Relaxed surfaces of NaNdSe2 (R-3m)

Miller indices refer to the conventional cell with roughly a = 4.2 Å, c = 20.8 Å. A slab's termination, or an adsorbate's site, needn't be the most stable one. Unless it was free, the lattice is the bulk crystal's, which may come from another functional.

A (10-14) slab (5 Na, 5 Nd and 10 Se atoms), relaxed in r2SCAN+rVV10:
20
Lattice="4.2484 0 0 0 8.4496 0 0 0 27.5789" pbc="T T F"
Se 0 4.246 7.689
Na 2.124 2.109 7.821
Se 0 8.276 7.826
Nd 2.124 6.181 7.957
Na 0 4.173 10.742
Se 2.124 2.032 10.833
Se 2.124 6.352 10.798
Nd 0 8.446 10.764
Se 0 0.031 13.736
Nd 2.124 2.089 13.789
Se 0 4.147 13.843
Na 2.124 6.314 13.789
Se 2.124 2.146 16.746
Na 0 0.004 16.836
Nd 0 4.181 16.815
Se 2.124 6.275 16.781
Nd 2.124 6.446 19.621
Na 2.124 2.068 19.758
Se 0 4.351 19.753
Se 0 8.381 19.89

A (0001) slab (4 Na, 4 Nd and 8 Se atoms), relaxed in r2SCAN+rVV10:
16
Lattice="4.2484 0 0 0 7.3584 0 0 0 29.2794" pbc="T T F"
Na 0 0.037 8.198
Se 2.124 6.143 9.505
Se 0 2.445 9.573
Nd 2.124 1.253 11.231
Nd 0 4.877 11.168
Se 2.124 3.709 12.849
Se 0 7.326 12.857
Na 0 2.442 14.644
Na 2.124 6.143 14.635
Se 2.124 1.258 16.422
Se 0 4.876 16.43
Nd 0 7.332 18.049
Nd 2.124 3.707 18.111
Se 2.124 6.14 19.706
Se 0 2.441 19.774
Na 2.124 1.189 21.081

A (10-17) slab (14 Na, 14 Nd and 28 Se atoms), relaxed in r2SCAN+rVV10:
56
Lattice="8.4967 0 0 -2.1242 11.0013 0 0 0 31.6256" pbc="T T F"
Na 6.371 10.626 7.944
Se -0.024 8.798 8.387
Se 4.273 8.796 8.389
Nd 2.122 6.891 9.081
Nd 6.375 6.849 9.153
Se 0.018 4.919 9.367
Se 4.23 4.936 9.377
Na 2.153 3.017 10.126
Na 6.341 3.016 10.12
Se -0.001 0.855 10.592
Se 4.25 0.855 10.676
Nd 0.023 9.865 11.125
Nd 4.225 9.862 11.127
Se 2.122 7.853 11.76
Se 6.375 7.871 11.8
Na 0.004 5.728 12.337
Na 4.244 5.732 12.339
Se 2.121 3.676 13.007
Se 6.376 3.677 12.999
Nd -0.001 1.682 13.5
Nd 4.249 1.673 13.508
Se -0.008 10.685 13.991
Se 4.256 10.683 13.995
Na 2.123 8.629 14.684
Na 6.374 8.631 14.689
Se 4.245 6.543 15.285
Se 0.003 6.55 15.309
Nd 2.128 4.545 15.817
Nd 6.369 4.551 15.809
Se -0.003 2.546 16.317
Se 4.252 2.553 16.34
Na 2.123 0.465 16.936
Na 6.374 0.467 16.941
Se 2.116 9.414 17.631
Se 6.381 9.413 17.634
Nd 0.001 7.414 18.125
Nd 4.248 7.423 18.118
Se 2.121 5.418 18.626
Se 6.376 5.42 18.619
Na -0.004 3.368 19.289
Na 4.252 3.363 19.286
Se 2.122 1.225 19.826
Se 6.375 1.243 19.866
Nd 2.147 10.235 20.498
Nd 6.349 10.232 20.5
Se 4.247 8.24 20.949
Se 0.001 8.241 21.033
Na 2.155 6.08 21.506
Na 6.344 6.078 21.5
Se 4.266 4.16 22.248
Se -0.018 4.177 22.259
Nd 2.122 2.247 22.473
Nd 6.374 2.205 22.544
Se 0.024 0.298 23.239
Se 4.224 0.3 23.237
Na 0.002 9.472 23.682

A (1 0 -1 10) slab (7 Na, 7 Nd and 14 Se atoms), relaxed in r2SCAN+rVV10:
28
Lattice="4.2484 0 0 0 14.0618 0 0 0 28.0055" pbc="T T F"
Se 0 2.289 7.816
Nd 2.124 0.551 8.784
Na 0 7.47 8.873
Se 0 12.7 9.413
Se 2.124 5.754 9.486
Nd 0 3.785 10.229
Na 2.124 11.043 10.499
Se 2.124 1.986 11.274
Se 0 8.936 11.324
Na 0 0 12.169
Nd 2.124 6.986 12.195
Se 0 5.131 12.976
Se 2.124 12.129 13.214
Na 2.124 3.209 14.003
Nd 0 10.24 14.003
Se 2.124 8.351 14.791
Se 0 1.287 15.029
Na 0 6.418 15.837
Nd 2.124 13.493 15.81
Se 2.124 4.431 16.731
Se 0 11.543 16.682
Na 2.124 9.436 17.506
Nd 0 2.633 17.776
Se 2.124 0.664 18.52
Se 0 7.779 18.593
Na 0 13.009 19.133
Nd 2.124 5.866 19.222
Se 0 4.129 20.189
